Relaxed structures from a DFT study of an adlayer of C2H4 on Si-terminated IrSi(011) (axes b < a < c)

They can include metastable forms and reference structures, such as a clean host or a free molecule. Learned potentials proposed many of the starting structures, and made any amorphous part.

A slab (C20H40Ir48Si48), relaxed in rev-vdW-DF2 with the first 48 atoms held:
156
Lattice="13.176 0 0 -5.5698 11.9409 0 0 0 22.5" pbc="T T F"
Si 6.923 2.416 6
Si -0.296 2.818 6
Si 2.237 5.401 6
Si 8.194 5.803 6
Si -2.449 8.386 6
Si 3.507 8.788 6
Si 6.04 11.371 6
Si -1.179 11.774 6
Ir 0.398 0.6 6.788
Ir 4.62 2.107 6.788
Ir 8.888 3.585 6.788
Ir -0.066 5.092 6.788
Ir 4.201 6.571 6.788
Ir 8.423 8.078 6.788
Ir -0.485 9.556 6.788
Ir 3.737 11.063 6.788
Ir 6.696 0.194 7.05
Ir 10.963 1.672 7.05
Ir 2.009 3.179 7.05
Ir 6.277 4.657 7.05
Ir -2.677 6.164 7.05
Ir 1.59 7.643 7.05
Ir 5.812 9.15 7.05
Ir -3.096 10.628 7.05
Si 2.703 0.961 7.837
Si 8.66 1.364 7.837
Si 11.193 3.947 7.837
Si 3.973 4.349 7.837
Si 6.506 6.932 7.837
Si -0.713 7.334 7.837
Si 1.82 9.917 7.837
Si 7.777 10.319 7.837
Si 12.434 0.724 8.916
Si 5.215 1.126 8.916
Si 7.747 3.709 8.916
Si 0.528 4.111 8.916
Si 3.061 6.694 8.916
Si 9.018 7.096 8.916
Si -1.625 9.68 8.916
Si 4.331 10.082 8.916
Ir 10.131 0.415 9.704
Ir 1.222 1.894 9.704
Ir 5.444 3.401 9.704
Ir 9.712 4.879 9.704
Ir 0.758 6.386 9.704
Ir 5.025 7.864 9.704
Ir -3.929 9.371 9.704
Ir 0.339 10.849 9.704
Ir 7.493 1.483 9.883
Ir 2.814 4.473 9.914
Ir -2.281 11.883 9.905
Ir -1.372 2.971 10.004
Ir 7.125 5.955 9.985
Ir -1.856 7.474 9.997
Ir 2.433 8.95 9.99
Ir 6.639 10.477 10.01
Si 3.482 2.263 10.607
Si 9.524 2.611 10.643
Si 4.83 5.587 10.647
Si 2.625 11.256 10.647
Si -1.218 5.28 10.716
Si 7.302 8.26 10.68
Si 0.171 8.59 10.687
Si -4.537 11.59 10.715
Si 5.968 2.4 11.815
Si 1.261 5.361 11.836
Si 3.788 7.929 11.812
Si -0.877 10.826 11.795
Si -0.005 1.88 11.877
Si 8.577 4.925 11.882
Si -3.416 8.23 11.866
Si 5.099 11.31 11.884
Ir 6.629 0.157 12.433
Ir 4.04 1.157 12.548
Ir 8.255 2.651 12.542
Ir 1.988 3.147 12.514
Ir 3.592 5.642 12.614
Ir 5.774 9.092 12.611
Ir -3.133 10.542 12.561
Ir 10.863 1.589 12.686
Ir -0.665 4.022 12.694
Ir 6.247 4.589 12.659
Ir -2.651 6.071 12.72
Ir 7.779 7.034 12.674
Ir 1.545 7.608 12.659
Ir -1.159 8.564 12.678
Ir 3.123 10.066 12.686
Ir 7.415 11.578 12.787
Si 5.494 6.808 13.263
Si 8.799 0.463 13.437
Si 1.858 0.887 13.467
Si 4.239 3.393 13.45
Si 10.191 3.767 13.511
Si -0.387 6.381 13.542
Si 8.084 9.349 13.507
Si 0.836 9.833 13.49
C 6.089 0.219 14.557
H 5.024 0.51 14.634
C 1.547 3.746 14.563
C -2.475 10.263 14.627
C 0.068 3.588 14.678
H 1.859 4.789 14.681
C -1.756 8.972 14.698
C 5.301 9.525 14.688
C 3.834 9.713 14.711
C 10.596 1.197 14.831
H -0.227 2.545 14.828
C 6.269 4.016 14.768
C 7.55 7.185 14.848
C 1.597 7.345 14.824
H 6.956 3.164 14.865
C 10.388 5.805 14.902
H -2.41 8.133 14.939
H -1.818 11.102 14.865
H 11.048 0.223 14.986
H 2.512 6.772 15.036
H 3.344 8.771 14.961
H 5.852 10.42 14.983
C -5.331 11.878 14.994
H 6.651 1.01 15.068
C 9.13 1.022 15.205
C 4.856 3.604 15.216
H 6.498 7.088 15.213
C 8.108 8.546 15.247
C 0.729 10.764 15.153
C 1.493 0.734 15.301
H 2.146 3.147 15.262
C 9.889 4.405 15.251
H 6.68 4.851 15.348
H 8.053 6.314 15.276
C 0.332 6.624 15.283
H 9.747 6.606 15.264
H 1.687 8.314 15.329
H -3.338 10.297 15.298
H 12.552 0.48 15.357
H 8.617 1.98 15.378
H 11.141 1.957 15.409
H -0.417 4.201 15.45
H -1.806 5.95 15.359
H 5.606 8.71 15.351
H -0.922 8.973 15.402
H 3.518 10.489 15.415
H 7.859 10.881 15.44
H 8.816 4.381 15.487
H 9.138 8.43 15.606
H 1.709 10.697 15.643
H 4.323 4.441 15.697
H 1.259 1.663 15.824
H 2.259 0.203 15.874
H 4.827 2.729 15.883
H 0.545 5.736 15.886
H -0.308 7.274 15.894
H -0.023 10.503 15.908
H 8.972 0.375 16.081
H 10.44 3.926 16.074
H 7.548 9.043 16.054

A slab (C22H44Ir48Si48), relaxed in rev-vdW-DF2 with the first 48 atoms held:
162
Lattice="13.176 0 0 -5.5698 11.9409 0 0 0 22.5" pbc="T T F"
Si 6.923 2.416 6
Si -0.296 2.818 6
Si 2.237 5.401 6
Si 8.194 5.803 6
Si -2.449 8.386 6
Si 3.507 8.788 6
Si 6.04 11.371 6
Si -1.179 11.774 6
Ir 0.398 0.6 6.788
Ir 4.62 2.107 6.788
Ir 8.888 3.585 6.788
Ir -0.066 5.092 6.788
Ir 4.201 6.571 6.788
Ir 8.423 8.078 6.788
Ir -0.485 9.556 6.788
Ir 3.737 11.063 6.788
Ir 6.696 0.194 7.05
Ir 10.963 1.672 7.05
Ir 2.009 3.179 7.05
Ir 6.277 4.657 7.05
Ir -2.677 6.164 7.05
Ir 1.59 7.643 7.05
Ir 5.812 9.15 7.05
Ir -3.096 10.628 7.05
Si 2.703 0.961 7.837
Si 8.66 1.364 7.837
Si 11.193 3.947 7.837
Si 3.973 4.349 7.837
Si 6.506 6.932 7.837
Si -0.713 7.334 7.837
Si 1.82 9.917 7.837
Si 7.777 10.319 7.837
Si 12.434 0.724 8.916
Si 5.215 1.126 8.916
Si 7.747 3.709 8.916
Si 0.528 4.111 8.916
Si 3.061 6.694 8.916
Si 9.018 7.096 8.916
Si -1.625 9.68 8.916
Si 4.331 10.082 8.916
Ir 10.131 0.415 9.704
Ir 1.222 1.894 9.704
Ir 5.444 3.401 9.704
Ir 9.712 4.879 9.704
Ir 0.758 6.386 9.704
Ir 5.025 7.864 9.704
Ir -3.929 9.371 9.704
Ir 0.339 10.849 9.704
Ir 7.49 1.477 9.868
Ir -2.285 11.884 9.891
Ir -1.372 2.965 9.998
Ir 2.824 4.495 9.957
Ir 7.128 5.963 9.991
Ir -1.861 7.472 9.992
Ir 2.438 8.936 9.995
Ir 6.636 10.471 9.999
Si 3.465 2.269 10.603
Si 9.525 2.609 10.625
Si 2.632 11.244 10.627
Si -1.223 5.277 10.71
Si 4.846 5.611 10.681
Si 7.287 8.255 10.702
Si 0.177 8.581 10.685
Si -4.545 11.589 10.701
Si 5.953 2.371 11.784
Si -0.891 10.819 11.768
Si -0.018 1.871 11.877
Si 8.562 4.928 11.866
Si 1.23 5.343 11.859
Si 3.789 7.841 11.873
Si -3.433 8.221 11.864
Si 5.091 11.286 11.869
Ir 6.631 0.152 12.378
Ir 4.026 1.133 12.518
Ir 8.243 2.642 12.505
Ir -3.146 10.549 12.532
Ir 1.943 3.099 12.552
Ir 6.232 4.583 12.565
Ir 3.498 5.527 12.64
Ir 5.759 9.065 12.586
Ir 10.843 1.565 12.687
Ir -0.704 4.005 12.687
Ir -2.666 6.063 12.717
Ir 7.77 7.03 12.72
Ir 1.492 7.645 12.679
Ir -1.187 8.571 12.651
Ir 3.123 10.047 12.656
Ir 7.395 11.57 12.767
Si 8.786 0.449 13.412
Si 0.82 9.861 13.448
Si 1.843 0.866 13.474
Si 4.259 3.337 13.461
Si 10.156 3.753 13.491
Si -0.415 6.376 13.529
Si 5.487 6.764 13.492
Si 8.091 9.357 13.497
C 6.099 0.253 14.484
H 5.034 0.543 14.549
C 1.41 3.677 14.563
C 6.408 3.904 14.643
H 1.654 4.728 14.614
C 5.325 9.6 14.634
C -2.452 10.307 14.585
H 7.22 3.161 14.65
C -0.056 3.522 14.694
C -1.767 8.999 14.666
C 3.855 9.773 14.683
C 10.552 1.207 14.838
C 3.551 5.767 14.781
H -1.774 11.134 14.806
H -0.377 2.492 14.859
C 10.465 5.739 14.899
C 7.77 7.266 14.893
C 1.238 7.732 14.87
H -2.45 8.179 14.885
H 5.851 10.523 14.875
H 11.024 0.251 15.031
H 6.667 1.042 14.984
H 2.624 6.265 14.985
H 3.349 8.848 14.958
C -5.36 11.907 14.974
C 0.722 10.816 15.092
C 9.085 1.011 15.189
C 5.113 3.26 15.162
C 9.822 4.401 15.223
H 6.744 4.755 15.243
C 4.751 6.554 15.237
H 0.837 8.685 15.219
H 12.537 0.549 15.302
C 1.48 0.721 15.308
H 2.041 3.148 15.293
H 3.489 4.795 15.253
H -1.695 5.69 15.281
H 8.38 6.45 15.272
C 0.245 6.658 15.288
H 6.776 7.11 15.303
C 8.221 8.661 15.269
H 5.689 8.827 15.315
H -3.306 10.374 15.259
H 8.564 1.964 15.36
H 11.062 1.992 15.412
H 8.741 4.473 15.389
H 10.005 6.614 15.363
H 2.21 7.679 15.365
H -0.958 8.973 15.401
H 3.544 10.56 15.376
H 7.782 10.914 15.421
H 5.258 2.238 15.523
H -0.511 4.163 15.465
H 1.708 10.731 15.568
H 0.732 5.789 15.743
H -3.94 8.669 15.675
H 1.262 1.655 15.825
H 4.474 7.479 15.759
H 2.221 0.169 15.892
H 5.385 5.978 15.927
H -0.027 10.571 15.859
H 4.674 3.82 15.995
H -0.491 7.034 16.015
H 7.572 9.127 16.026
H 8.925 0.366 16.067
H 10.278 3.881 16.081

A slab (C22H44Ir48Si48), relaxed in rev-vdW-DF2 with the first 48 atoms held:
162
Lattice="13.176 0 0 -5.5698 11.9409 0 0 0 22.5" pbc="T T F"
Si 6.923 2.416 6
Si -0.296 2.818 6
Si 2.237 5.401 6
Si 8.194 5.803 6
Si -2.449 8.386 6
Si 3.507 8.788 6
Si 6.04 11.371 6
Si -1.179 11.774 6
Ir 0.398 0.6 6.788
Ir 4.62 2.107 6.788
Ir 8.888 3.585 6.788
Ir -0.066 5.092 6.788
Ir 4.201 6.571 6.788
Ir 8.423 8.078 6.788
Ir -0.485 9.556 6.788
Ir 3.737 11.063 6.788
Ir 6.696 0.194 7.05
Ir 10.963 1.672 7.05
Ir 2.009 3.179 7.05
Ir 6.277 4.657 7.05
Ir -2.677 6.164 7.05
Ir 1.59 7.643 7.05
Ir 5.812 9.15 7.05
Ir -3.096 10.628 7.05
Si 2.703 0.961 7.837
Si 8.66 1.364 7.837
Si 11.193 3.947 7.837
Si 3.973 4.349 7.837
Si 6.506 6.932 7.837
Si -0.713 7.334 7.837
Si 1.82 9.917 7.837
Si 7.777 10.319 7.837
Si 12.434 0.724 8.916
Si 5.215 1.126 8.916
Si 7.747 3.709 8.916
Si 0.528 4.111 8.916
Si 3.061 6.694 8.916
Si 9.018 7.096 8.916
Si -1.625 9.68 8.916
Si 4.331 10.082 8.916
Ir 10.131 0.415 9.704
Ir 1.222 1.894 9.704
Ir 5.444 3.401 9.704
Ir 9.712 4.879 9.704
Ir 0.758 6.386 9.704
Ir 5.025 7.864 9.704
Ir -3.929 9.371 9.704
Ir 0.339 10.849 9.704
Ir 7.494 1.484 9.886
Ir 6.609 10.43 9.916
Ir -2.276 11.895 9.896
Ir -1.372 2.984 9.993
Ir 2.825 4.491 9.979
Ir 7.134 5.966 10.003
Ir -1.856 7.476 10.007
Ir 2.433 8.938 9.99
Si 3.474 2.269 10.629
Si 9.522 2.616 10.642
Si 2.62 11.251 10.632
Si -4.562 11.572 10.615
Si -1.215 5.284 10.734
Si 4.848 5.612 10.695
Si 7.301 8.249 10.704
Si 0.177 8.586 10.706
Si -0.012 1.949 11.812
Si 5.959 2.367 11.8
Si -0.858 10.851 11.793
Si 5.07 11.299 11.834
Si 8.582 4.939 11.884
Si 1.253 5.345 11.896
Si 3.788 7.833 11.866
Si -3.418 8.234 11.88
Ir 6.666 0.172 12.442
Ir 8.264 2.631 12.547
Ir 5.777 9.088 12.533
Ir -3.14 10.56 12.518
Ir 4.014 1.145 12.567
Ir 6.26 4.587 12.571
Ir 3.123 10.032 12.639
Ir 7.401 11.606 12.608
Ir 10.895 1.575 12.653
Ir 1.969 3.106 12.666
Ir -0.673 4.024 12.733
Ir 3.522 5.536 12.679
Ir -2.649 6.075 12.746
Ir 1.489 7.655 12.695
Ir -1.184 8.597 12.687
Ir 7.798 7.07 12.758
Si 1.711 0.832 13.245
Si 8.885 0.425 13.443
Si 4.292 3.354 13.505
Si 10.174 3.751 13.507
Si 5.521 6.781 13.492
Si 8.078 9.443 13.482
Si 0.835 9.877 13.481
Si -0.402 6.387 13.556
C 6.217 0.267 14.566
H 5.177 0.622 14.64
H 7.273 3.123 14.643
C 6.474 3.889 14.64
C 5.328 9.645 14.581
C 3.852 9.662 14.633
C -2.444 10.437 14.576
C -0.019 3.431 14.736
C 1.457 3.496 14.723
C -1.829 9.086 14.686
H -1.708 11.229 14.737
C 10.829 1.239 14.814
H -0.343 2.391 14.82
C 3.6 5.81 14.824
H 3.465 8.66 14.811
H 5.771 10.622 14.798
C -2.664 5.729 14.924
C 7.831 7.426 14.939
C 1.22 7.739 14.895
H -2.565 8.302 14.875
H 11.565 0.458 15.035
H 1.822 4.491 14.95
H 2.691 6.345 15.025
H 6.84 1.012 15.076
C 0.76 10.808 15.143
C 9.409 0.825 15.217
C 5.174 3.283 15.189
C 9.811 4.42 15.231
H 6.841 4.737 15.227
H 0.748 8.666 15.223
H 11.143 2.143 15.342
H 8.727 4.534 15.346
H 3.521 4.849 15.319
H -1.644 5.608 15.28
C 0.276 6.625 15.306
C 4.836 6.564 15.253
H 8.533 6.685 15.311
H 5.757 8.914 15.269
C 8.184 8.864 15.285
H -3.286 10.629 15.25
H 1.954 2.769 15.38
H -3.053 6.625 15.42
H 6.858 7.181 15.357
H 2.186 7.75 15.408
H -1.044 9.006 15.446
H 3.443 10.339 15.385
H 8.838 1.708 15.548
H -0.5 4.042 15.518
H 5.303 2.267 15.574
H 0.801 5.743 15.688
H -3.999 8.949 15.73
H 1.72 10.658 15.654
H 4.613 7.474 15.826
H 5.493 5.947 15.884
H -0.027 10.579 15.877
H 9.374 0.082 16.025
H 4.756 3.874 16.011
H 7.475 9.346 15.971
H 10.207 3.894 16.115
H -0.442 6.947 16.077
H -4.827 11.587 16.659
C 1.124 0.628 16.949
H 0.39 1.434 17.012
H 3.149 0.025 17.155
C 2.414 0.831 17.22
H 2.791 1.811 17.519

A slab (C22H44Ir48Si48), relaxed in rev-vdW-DF2 with the first 48 atoms held:
162
Lattice="13.176 0 0 -5.5698 11.9409 0 0 0 22.5" pbc="T T F"
Si 6.923 2.416 6
Si -0.296 2.818 6
Si 2.237 5.401 6
Si 8.194 5.803 6
Si -2.449 8.386 6
Si 3.507 8.788 6
Si 6.04 11.371 6
Si -1.179 11.774 6
Ir 0.398 0.6 6.788
Ir 4.62 2.107 6.788
Ir 8.888 3.585 6.788
Ir -0.066 5.092 6.788
Ir 4.201 6.571 6.788
Ir 8.423 8.078 6.788
Ir -0.485 9.556 6.788
Ir 3.737 11.063 6.788
Ir 6.696 0.194 7.05
Ir 10.963 1.672 7.05
Ir 2.009 3.179 7.05
Ir 6.277 4.657 7.05
Ir -2.677 6.164 7.05
Ir 1.59 7.643 7.05
Ir 5.812 9.15 7.05
Ir -3.096 10.628 7.05
Si 2.703 0.961 7.837
Si 8.66 1.364 7.837
Si 11.193 3.947 7.837
Si 3.973 4.349 7.837
Si 6.506 6.932 7.837
Si -0.713 7.334 7.837
Si 1.82 9.917 7.837
Si 7.777 10.319 7.837
Si 12.434 0.724 8.916
Si 5.215 1.126 8.916
Si 7.747 3.709 8.916
Si 0.528 4.111 8.916
Si 3.061 6.694 8.916
Si 9.018 7.096 8.916
Si -1.625 9.68 8.916
Si 4.331 10.082 8.916
Ir 10.131 0.415 9.704
Ir 1.222 1.894 9.704
Ir 5.444 3.401 9.704
Ir 9.712 4.879 9.704
Ir 0.758 6.386 9.704
Ir 5.025 7.864 9.704
Ir -3.929 9.371 9.704
Ir 0.339 10.849 9.704
Ir 7.487 1.491 9.896
Ir -1.84 7.488 9.944
Ir 6.652 10.496 9.939
Ir 11.797 2.949 9.989
Ir 2.845 4.522 10.002
Ir 7.101 5.931 10.029
Ir 2.44 8.933 9.96
Ir -2.263 11.926 9.97
Si 3.48 2.312 10.633
Si 2.603 11.253 10.621
Si 9.519 2.596 10.664
Si -1.177 5.25 10.657
Si 7.305 8.252 10.651
Si 0.169 8.595 10.66
Si -4.546 11.597 10.703
Si 4.857 5.573 10.772
Si 5.953 2.418 11.844
Si 3.823 7.86 11.849
Si -3.437 8.249 11.814
Si -0.924 10.8 11.794
Si 5.069 11.287 11.844
Si -0.051 1.889 11.889
Si 8.437 4.874 11.855
Si 1.235 5.256 11.856
Ir -2.696 6.01 12.328
Ir 5.85 9.071 12.342
Ir 6.58 0.061 12.454
Ir 1.945 3.092 12.526
Ir 1.489 7.506 12.497
Ir 4.024 1.108 12.591
Ir 8.235 2.622 12.576
Ir 3.124 9.997 12.582
Ir -3.172 10.503 12.576
Ir 10.801 1.543 12.7
Ir -0.764 4.014 12.706
Ir 7.858 7.037 12.692
Ir -1.17 8.536 12.665
Ir 7.344 11.582 12.737
Ir 3.656 5.671 12.805
Ir 6.262 4.563 13.039
Si 8.748 0.381 13.404
Si 1.818 0.815 13.482
Si 10.129 3.849 13.499
Si -0.62 6.33 13.518
Si 7.965 9.412 13.49
Si 0.93 9.676 13.499
Si 4.11 3.401 13.603
Si 5.637 6.997 13.56
C 5.892 0.17 14.52
H 1.991 5.953 14.525
C 4.756 1.084 14.601
C 1.816 3.513 14.637
C 1.478 6.905 14.583
C -2.49 10.218 14.61
H 1.461 4.53 14.733
C 8.562 7.417 14.742
H 9.65 7.435 14.671
H 3.491 8.608 14.702
C -1.584 9.061 14.711
C 3.175 9.645 14.727
C 10.484 0.93 14.814
H 8.346 4.664 14.849
C 0.027 0.082 14.892
H 6.983 2.57 14.859
C -1.096 3.767 14.925
H -1.969 11.124 14.885
H -0.029 11.149 14.889
H 5.361 11.878 14.894
H 12.515 0.893 15.045
H 5.075 2.017 15.035
C 6.504 3.538 15.003
C 7.268 4.714 14.968
H 6.742 0.478 15.138
H -0.866 2.713 15.072
H 1.051 2.883 15.074
H 2.122 7.58 15.136
H -2.067 8.164 15.109
H 3.936 0.728 15.236
C 9.028 0.793 15.208
C 4.261 6.078 15.164
C 0.13 6.64 15.222
C 8.02 8.747 15.242
H -3.357 10.101 15.25
C 1.39 0.583 15.306
C 3.17 3.316 15.285
C 10.637 4.088 15.304
H -0.712 9.274 15.342
C 1.749 9.767 15.256
H 3.928 10.225 15.276
H 11.025 1.64 15.444
H 4.696 5.122 15.41
H 8.295 6.571 15.371
C 5.24 7.17 15.401
H 7.281 11.119 15.408
H 8.584 1.761 15.476
H -0.367 4.357 15.467
H 10.511 5.137 15.613
H 6.915 5.529 15.586
H 3.274 6.193 15.602
H 6.979 8.676 15.579
H 5.654 3.533 15.691
H -0.288 7.516 15.718
H 4.822 8.138 15.68
H 3.225 2.333 15.758
H 1.605 10.721 15.762
H -3.559 11.79 15.817
H 8.857 0.069 16.016
H 1.315 1.457 15.961
H 0.186 5.844 15.976
H 1.472 8.995 15.99
H 10.203 3.432 16.074
H 3.364 4.047 16.079
H 6.046 6.915 16.101
H 8.602 9.205 16.054

A slab (C24H48Ir48Si48), relaxed in rev-vdW-DF2 with the first 48 atoms held:
168
Lattice="13.176 0 0 -5.5698 11.9409 0 0 0 22.5" pbc="T T F"
Si 6.923 2.416 6
Si -0.296 2.818 6
Si 2.237 5.401 6
Si 8.194 5.803 6
Si -2.449 8.386 6
Si 3.507 8.788 6
Si 6.04 11.371 6
Si -1.179 11.774 6
Ir 0.398 0.6 6.788
Ir 4.62 2.107 6.788
Ir 8.888 3.585 6.788
Ir -0.066 5.092 6.788
Ir 4.201 6.571 6.788
Ir 8.423 8.078 6.788
Ir -0.485 9.556 6.788
Ir 3.737 11.063 6.788
Ir 6.696 0.194 7.05
Ir 10.963 1.672 7.05
Ir 2.009 3.179 7.05
Ir 6.277 4.657 7.05
Ir -2.677 6.164 7.05
Ir 1.59 7.643 7.05
Ir 5.812 9.15 7.05
Ir -3.096 10.628 7.05
Si 2.703 0.961 7.837
Si 8.66 1.364 7.837
Si 11.193 3.947 7.837
Si 3.973 4.349 7.837
Si 6.506 6.932 7.837
Si -0.713 7.334 7.837
Si 1.82 9.917 7.837
Si 7.777 10.319 7.837
Si 12.434 0.724 8.916
Si 5.215 1.126 8.916
Si 7.747 3.709 8.916
Si 0.528 4.111 8.916
Si 3.061 6.694 8.916
Si 9.018 7.096 8.916
Si -1.625 9.68 8.916
Si 4.331 10.082 8.916
Ir 10.131 0.415 9.704
Ir 1.222 1.894 9.704
Ir 5.444 3.401 9.704
Ir 9.712 4.879 9.704
Ir 0.758 6.386 9.704
Ir 5.025 7.864 9.704
Ir -3.929 9.371 9.704
Ir 0.339 10.849 9.704
Ir 7.513 1.508 9.969
Ir 11.794 2.953 9.964
Ir 2.826 4.493 9.969
Ir 7.108 5.939 9.964
Ir -1.86 7.479 9.969
Ir 2.421 8.924 9.964
Ir 6.629 10.464 9.969
Ir -2.265 11.909 9.964
Si 3.486 2.284 10.623
Si -1.2 5.269 10.623
Si 7.29 8.255 10.623
Si 2.603 11.24 10.623
Si 9.526 2.611 10.707
Si 4.839 5.596 10.707
Si 0.153 8.581 10.707
Si -4.534 11.566 10.707
Si -0.044 1.809 11.808
Si 5.965 2.275 11.817
Si 8.445 4.795 11.809
Si 1.278 5.261 11.817
Si 3.759 7.78 11.809
Si -3.408 8.246 11.817
Si -0.927 10.765 11.809
Si 5.082 11.231 11.817
Ir 1.923 2.973 12.497
Ir -2.763 5.958 12.496
Ir 5.726 8.944 12.497
Ir 1.04 11.929 12.497
Ir 4.041 1.065 12.573
Ir 10.852 1.569 12.589
Ir -0.645 4.051 12.573
Ir 6.166 4.555 12.589
Ir 7.844 7.036 12.573
Ir 1.479 7.54 12.589
Ir 3.158 10.021 12.573
Ir -3.207 10.525 12.589
Ir 8.173 2.542 12.71
Ir 3.486 5.528 12.71
Ir -1.2 8.513 12.71
Ir 7.289 11.498 12.71
Si 8.876 0.394 13.508
Si 1.725 0.75 13.485
Si 4.189 3.38 13.508
Si 10.215 3.735 13.485
Si -0.497 6.365 13.508
Si 5.528 6.721 13.485
Si 7.992 9.35 13.508
Si 0.842 9.706 13.485
C 5.896 0.058 14.534
C 4.955 1.191 14.519
C 1.21 3.043 14.534
C 0.269 4.176 14.518
C 9.7 6.028 14.533
C 8.758 7.161 14.518
C 5.013 9.013 14.534
C 4.072 10.146 14.519
H 5.523 2.116 14.638
H 0.836 5.101 14.637
H 9.325 8.086 14.638
H 4.639 11.072 14.638
C 11.33 1.937 14.694
H -0.777 2.053 14.683
C 6.643 4.923 14.695
H 7.712 5.039 14.684
C 1.957 7.908 14.695
H 3.026 8.024 14.684
C -2.729 10.893 14.695
H -1.66 11.009 14.684
H 0.71 2.135 14.889
C 7.968 2.206 14.913
H 9.2 5.12 14.888
C 3.281 5.191 14.914
H 4.513 8.105 14.888
C -1.405 8.176 14.913
H -0.173 11.09 14.888
C 7.084 11.161 14.913
H 6.905 2.114 15.074
H 2.219 5.099 15.074
H -2.468 8.084 15.073
H 6.022 11.069 15.073
C 2.159 0.21 15.239
H 6.725 0.188 15.213
H 2.039 3.173 15.213
C 10.649 3.195 15.239
H -2.647 6.157 15.213
C 5.962 6.181 15.24
H 5.842 9.143 15.213
C 1.276 9.166 15.239
C 8.67 0.909 15.324
H 11.111 1.035 15.255
H 4.228 1.18 15.326
C 3.983 3.894 15.324
H 6.425 4.021 15.255
H -0.459 4.167 15.326
C -0.703 6.879 15.323
H 1.739 7.006 15.255
H 8.031 7.15 15.326
C 7.786 9.864 15.324
H -2.948 9.991 15.255
H 3.344 10.136 15.326
H 12.966 0.111 15.451
H 8.28 3.096 15.452
H 3.593 6.081 15.452
H -1.094 9.066 15.451
H 2.819 0.886 15.792
H 11.31 3.87 15.791
H 6.622 6.856 15.792
H 1.936 9.841 15.792
H 9.6 1.064 15.864
H 9.841 2.981 15.934
H 4.914 4.05 15.865
H 5.154 5.966 15.934
H 0.227 7.035 15.864
H 0.467 8.951 15.934
H -4.459 10.02 15.864
H -4.219 11.936 15.934
H 8.085 0.265 15.996
H 3.399 3.25 15.996
H -1.288 6.236 15.996
H 7.202 9.22 15.996
